Relaxed structures: P-3m1 La2O2S(0001) on Fm-3m Rb2SnCl6(111)

3 cells of La2O2S(0001) on 1 of Rb2SnCl6(111), with [01-10] along [10-1]; the film is strained by +1.2% and +1.2% in the plane and −0.9% along its normal. The learned potential PET-MAD placed the film on the substrate, for up to three pairs of terminations. DFT then relaxed up to 6 Å on each side of the interface, with the rest of the substrate held and the rest of the film rigid, and the same atoms of each slab alone.

The interface (24 Cl, 18 La, 18 O, 8 Rb, 9 S and 4 Sn atoms), relaxed in r2SCAN+rVV10:
81
Lattice="7.087 0 0 -3.5435 6.1376 0 0 0 56" pbc="T T F"
Cl 1.737 1.01 7.207
Cl 5.344 1.005 7.212
Cl 3.543 4.129 7.205
Rb 0 4.092 7.374
Sn 0.002 0 8.586
Cl -0.003 1.983 10.036
Cl -1.826 5.146 10.036
Cl 1.827 5.145 10.034
Rb 3.544 2.048 10.106
Rb 0 0 12.979
Cl 3.544 0.051 13.015
Cl 1.816 3.043 13.015
Cl 5.271 3.043 13.015
Sn 3.543 2.046 14.425
Cl 1.816 1.048 15.836
Cl 5.271 1.048 15.836
Cl 3.544 4.041 15.836
Rb 0 4.092 15.872
Rb 3.543 2.046 18.765
Cl 0 2.097 18.801
Cl -1.728 5.089 18.801
Cl 1.728 5.089 18.801
Sn 0 4.092 20.212
Cl -1.728 3.094 21.622
Cl 1.728 3.094 21.622
Cl 0 6.087 21.622
Rb 0 0 21.659
Rb 0.008 4.087 24.532
Cl 1.745 0.926 24.593
Cl 5.422 1.032 24.595
Cl 3.491 4.163 24.593
Sn -3.533 6.131 26.065
Rb 3.554 2.039 27.13
Cl 0.085 2.034 27.42
Cl -1.801 5.046 27.417
Cl 1.751 5.174 27.42
O 3.561 2.037 29.907
O 0.018 4.083 30.087
O -3.526 6.128 30.149
La 1.17 2.031 30.584
La -2.335 4.111 30.584
La 1.219 6.106 30.584
S 2.397 0.004 32.513
S 5.904 2.044 32.513
S 2.384 4.062 32.513
La 3.562 2.037 34.434
La 0.018 4.083 34.433
La -3.525 6.128 34.432
O 1.2 2.036 35.06
O -2.344 4.082 35.06
O 1.2 6.128 35.06
O 3.56 2.039 36.828
O 0.016 4.085 36.828
O -3.527 6.131 36.828
La 1.199 2.038 37.451
La -2.345 4.084 37.451
La 1.199 6.13 37.451
S -1.164 2.037 39.376
S 2.38 4.083 39.376
S -1.164 6.128 39.376
La 3.562 2.036 41.302
La 0.018 4.082 41.302
La -3.525 6.128 41.302
O 1.2 2.036 41.926
O -2.344 4.082 41.926
O 1.2 6.128 41.926
O 3.56 2.039 43.694
O 0.016 4.085 43.694
O -3.527 6.131 43.694
La 1.192 2.034 44.314
La -2.352 4.08 44.314
La 1.192 6.126 44.314
S -1.168 2.036 46.258
S 2.376 4.081 46.258
S -1.168 6.127 46.258
La 3.556 2.031 48.208
La 0.013 4.077 48.208
La -3.531 6.122 48.208
O 1.196 2.031 48.76
O -2.348 4.077 48.76
O 1.196 6.122 48.76

The strained slab of P-3m1 La2O2S(0001) alone (18 La, 18 O and 9 S atoms), relaxed in r2SCAN+rVV10:
45
Lattice="7.087 0 0 -3.5435 6.1376 0 0 0 32" pbc="T T F"
O 3.568 2.034 6.647
O 0.024 4.08 6.647
O -3.519 6.126 6.647
La 1.206 2.035 7.199
La -2.338 4.081 7.199
La 1.206 6.126 7.199
S -1.156 2.034 9.127
S 2.387 4.08 9.127
S -1.156 6.126 9.127
La 3.568 2.034 11.052
La 0.025 4.08 11.052
La -3.519 6.126 11.052
O 1.207 2.033 11.68
O -2.337 4.079 11.68
O 1.207 6.125 11.68
O 3.567 2.036 13.448
O 0.023 4.082 13.448
O -3.52 6.128 13.448
La 1.206 2.036 14.072
La -2.338 4.082 14.072
La 1.206 6.128 14.072
S -1.157 2.034 15.996
S 2.387 4.08 15.996
S -1.157 6.126 15.996
La 3.569 2.033 17.922
La 0.025 4.079 17.922
La -3.518 6.125 17.922
O 1.207 2.033 18.546
O -2.337 4.079 18.546
O 1.207 6.125 18.546
O 3.567 2.036 20.314
O 0.023 4.082 20.314
O -3.52 6.128 20.314
La 1.199 2.032 20.934
La -2.345 4.078 20.934
La 1.199 6.124 20.934
S -1.161 2.033 22.878
S 2.383 4.079 22.878
S -1.161 6.125 22.878
La 3.564 2.028 24.828
La 0.02 4.074 24.828
La -3.524 6.12 24.828
O 1.203 2.028 25.38
O -2.341 4.074 25.38
O 1.203 6.12 25.38
